Relaxed structures: I4/mmm OsAl2(101) on P42/nmc HfO2(100)

4 cells of OsAl2(101) on 3 of HfO2(100), with [010] along [011]; the film is strained by +0.4% and −1.7% in the plane and +0.5% along its normal. The learned potential PET-MAD placed the film on the substrate, for up to three pairs of terminations. DFT then relaxed up to 6 Å on each side of the interface, with the rest of the substrate held and the rest of the film rigid, and the same atoms of each slab alone.

The interface (64 Al, 33 Hf, 66 O and 32 Os atoms), relaxed in r2SCAN+rVV10:
195
Lattice="3.5642 5.1523 0 -7.1284 5.1523 0 0 0 56" pbc="T T F"
O -1.783 3.343 6.738
O 1.781 3.343 6.738
O -5.347 6.063 6.672
O -1.782 6.063 6.672
O 1.782 6.063 6.672
O -1.783 8.495 6.738
Hf -0.001 2.046 7.012
Hf -3.565 7.199 7.012
Hf -0.001 7.199 7.012
Hf -5.346 4.676 8.277
Hf -1.782 4.676 8.277
Hf 1.782 4.676 8.277
O 0.001 0.693 8.524
O -3.563 5.846 8.524
O 0.001 5.846 8.524
O -3.565 3.313 8.571
O -0.001 3.313 8.571
O -3.565 8.465 8.571
O -5.348 4.135 10.337
O -1.784 4.135 10.337
O 1.78 4.135 10.337
O -1.782 1.568 10.494
Hf 0.002 2.522 10.504
O -5.346 6.72 10.494
O -1.782 6.72 10.494
Hf -3.562 7.675 10.504
Hf 0.002 7.675 10.504
O 0 1.038 12.177
O -3.564 3.615 12.177
O 0 3.614 12.177
Hf -5.346 5.152 12.177
Hf -1.782 5.152 12.177
Hf 1.782 5.152 12.177
O -3.564 6.191 12.177
O 0 6.191 12.177
O -3.564 8.767 12.177
O -1.782 1.538 13.959
Hf -3.564 2.576 13.959
Hf 0 2.576 13.959
O -5.346 4.114 13.959
O -1.782 4.114 13.959
O 1.782 4.114 13.959
O -5.346 6.69 13.959
O -1.782 6.69 13.959
Hf -3.564 7.728 13.959
O 0 1.038 15.741
O -3.564 3.615 15.741
O 0 3.614 15.741
Hf -5.346 5.152 15.741
Hf -1.782 5.152 15.741
Hf 1.782 5.152 15.741
O -3.564 6.191 15.741
O 0 6.191 15.741
O -3.564 8.767 15.741
O -1.782 1.538 17.523
Hf -3.564 2.576 17.523
Hf 0 2.576 17.523
O -5.346 4.114 17.523
O -1.782 4.114 17.523
O 1.782 4.114 17.523
O -5.346 6.69 17.523
O -1.782 6.69 17.523
Hf -3.564 7.728 17.523
O 0 1.038 19.305
O -3.564 3.615 19.305
O 0 3.614 19.305
Hf -5.346 5.152 19.305
Hf -1.782 5.152 19.305
Hf 1.782 5.152 19.305
O -3.564 6.191 19.305
O 0 6.191 19.305
O -3.564 8.767 19.305
O -1.837 6.939 20.714
Hf -3.672 7.607 20.99
Hf -0.042 2.704 21.101
O 1.747 4.098 21.095
O -4.958 4.302 21.127
Hf -0.065 7.757 21.14
O -1.691 1.548 21.249
O -1.817 4.151 21.184
O -5.513 6.682 21.315
O -0.217 6.026 22.368
O -3.256 8.76 22.599
O -3.442 6.137 22.733
Hf 1.6 5.249 22.853
O 0.033 3.595 23.009
Hf -5.332 5.101 22.951
O -3.58 3.57 23.195
Hf -1.718 4.86 23.195
O -0.06 0.934 23.404
Hf -3.332 7.6 24.243
O 2.06 3.816 24.465
O -1.684 6.457 24.563
O 0.853 6.043 24.682
Hf 0.391 2.454 24.787
O -4.969 6.464 24.83
O -2.007 9.11 24.783
O -1.627 3.388 24.901
Hf -0.171 7.823 25.069
Al 1.601 4.934 25.871
Al -5.914 4.344 26.576
Al -4.424 6.648 26.673
Al -1.441 3.211 26.752
Os 0.867 3.274 27.642
Os -2.096 7.139 27.603
Os -0.815 0.75 27.684
Os -3.605 4.471 27.673
Al 0.472 7.229 28.453
Al -1.211 4.872 28.609
Al -3.923 8.65 28.573
Al -5.722 6.051 28.735
Al -0.607 2.4 29.575
Al 1.254 4.938 29.55
Al -3.252 6.182 29.628
Al -1.449 8.734 29.55
Os 1.781 2.583 30.635
Os -2.668 3.852 30.62
Os 3.554 5.153 30.645
Os -0.886 6.439 30.601
Al -0.316 4.095 31.584
Al -4.785 5.362 31.594
Al 1.465 6.666 31.59
Al -2.99 7.963 31.595
Al 0.348 1.68 32.569
Al -4.108 2.968 32.569
Al 2.13 4.256 32.569
Al -2.325 5.544 32.569
Os -1.772 3.189 33.568
Os 0.011 5.765 33.568
Os -4.445 7.053 33.568
Os -2.663 9.63 33.568
Al 0.56 3.412 34.568
Al -3.895 4.7 34.568
Al 2.342 5.989 34.568
Al -2.113 7.277 34.568
Al -3.208 2.318 35.527
Al -1.426 4.894 35.527
Al -5.881 6.182 35.527
Al -4.099 8.758 35.527
Os -0.872 2.539 36.526
Os 0.91 5.115 36.526
Os -3.545 6.403 36.526
Os -1.763 8.979 36.526
Al 1.46 2.762 37.526
Al -2.995 4.05 37.526
Al 3.242 5.338 37.526
Al -1.213 6.626 37.526
Al -0.526 4.243 38.484
Al -4.981 5.532 38.484
Al 1.256 6.819 38.484
Al -3.199 8.108 38.484
Os 0.028 1.888 39.483
Os 1.81 4.464 39.483
Os -2.645 5.753 39.483
Os -0.863 8.329 39.483
Al -2.095 3.4 40.483
Al -0.313 5.976 40.483
Al -4.768 7.264 40.483
Al -2.986 9.84 40.483
Al -1.408 1.017 41.442
Al 0.374 3.593 41.442
Al -4.081 4.881 41.442
Al -2.299 7.457 41.442
Os -1.745 5.102 42.441
Os -6.2 6.39 42.441
Os 0.037 7.678 42.441
Os -4.418 8.966 42.441
Al -1.195 2.749 43.441
Al 0.587 5.325 43.441
Al -3.869 6.613 43.441
Al -2.086 9.19 43.441
Al 1.276 2.9 44.423
Al -3.179 4.189 44.423
Al 3.058 5.477 44.423
Al -1.397 6.765 44.423
Os -0.819 4.416 45.379
Os -5.275 5.704 45.379
Os 0.963 6.992 45.379
Os -3.493 8.28 45.379
Al -0.257 2.071 46.467
Al 1.525 4.648 46.467
Al -2.931 5.936 46.467
Al -1.149 8.512 46.467
Al -2.232 3.506 47.388
Al -0.45 6.082 47.388
Al -4.905 7.37 47.388
Al -3.123 9.946 47.388
Os 0.119 3.734 48.329
Os -4.337 5.022 48.329
Os 1.901 6.31 48.329
Os -2.554 7.598 48.329
Al 0.627 1.449 49.329
Al 2.409 4.025 49.329
Al -2.046 5.313 49.329
Al -0.264 7.889 49.329

The strained slab of I4/mmm OsAl2(101) alone (64 Al and 32 Os atoms), relaxed in r2SCAN+rVV10:
96
Lattice="3.5642 5.1523 0 -7.1284 5.1523 0 0 0 35.84" pbc="T T F"
Al -1.455 2.971 6.627
Al 0.327 5.547 6.627
Al -4.128 6.835 6.627
Al -2.346 9.411 6.627
Os -0.923 0.669 7.594
Os 0.859 3.245 7.594
Os -3.596 4.533 7.594
Os -1.814 7.109 7.594
Al -1.255 4.765 8.535
Al -5.71 6.053 8.535
Al 0.527 7.341 8.535
Al -3.928 8.629 8.535
Al -0.558 2.331 9.479
Al 1.224 4.907 9.479
Al -3.231 6.195 9.479
Al -1.449 8.772 9.479
Os -2.657 3.841 10.544
Os -0.875 6.417 10.544
Os -5.331 7.705 10.544
Os -3.548 10.281 10.544
Al -0.302 4.068 11.507
Al -4.757 5.356 11.507
Al 1.48 6.644 11.507
Al -2.975 7.932 11.507
Al 0.363 1.661 12.484
Al 2.145 4.237 12.484
Al -2.31 5.525 12.484
Al -0.528 8.101 12.484
Os -1.756 3.17 13.483
Os 0.026 5.746 13.483
Os -4.429 7.035 13.483
Os -2.647 9.611 13.483
Al 0.576 3.394 14.483
Al -3.88 4.682 14.483
Al 2.358 5.97 14.483
Al -2.098 7.258 14.483
Al -1.41 4.875 15.442
Al -5.866 6.163 15.442
Al 0.372 7.451 15.442
Al -4.083 8.739 15.442
Os -0.856 2.52 16.441
Os 0.926 5.096 16.441
Os -3.53 6.384 16.441
Os -1.747 8.96 16.441
Al 1.475 2.743 17.441
Al -2.98 4.031 17.441
Al 3.258 5.319 17.441
Al -1.198 6.607 17.441
Al -0.51 4.224 18.4
Al -4.966 5.513 18.4
Al 1.272 6.801 18.4
Al -3.184 8.089 18.4
Os 0.043 1.869 19.398
Os 1.826 4.446 19.398
Os -2.63 5.734 19.398
Os -0.848 8.31 19.398
Al -2.08 3.381 20.398
Al -0.298 5.957 20.398
Al -4.753 7.245 20.398
Al -2.971 9.821 20.398
Al 0.39 3.574 21.357
Al -4.066 4.862 21.357
Al 2.172 6.15 21.357
Al -2.284 7.438 21.357
Os -1.73 5.083 22.356
Os -6.185 6.371 22.356
Os 0.052 7.66 22.356
Os -4.403 8.947 22.356
Al -1.18 2.73 23.356
Al 0.602 5.306 23.356
Al -3.853 6.595 23.356
Al -2.071 9.171 23.356
Al 1.291 2.882 24.338
Al -3.164 4.17 24.338
Al 3.074 5.458 24.338
Al -1.382 6.746 24.338
Os -0.804 4.397 25.294
Os -5.259 5.685 25.294
Os 0.978 6.973 25.294
Os -3.477 8.261 25.294
Al -0.242 2.053 26.382
Al 1.54 4.629 26.382
Al -2.915 5.917 26.382
Al -1.133 8.493 26.382
Al -2.216 3.487 27.304
Al -0.434 6.063 27.304
Al -4.89 7.351 27.304
Al -3.108 9.927 27.304
Os 0.134 3.715 28.245
Os -4.321 5.003 28.245
Os 1.916 6.291 28.245
Os -2.539 7.58 28.245
Al 0.642 1.43 29.244
Al 2.424 4.006 29.244
Al -2.031 5.294 29.244
Al -0.249 7.87 29.244
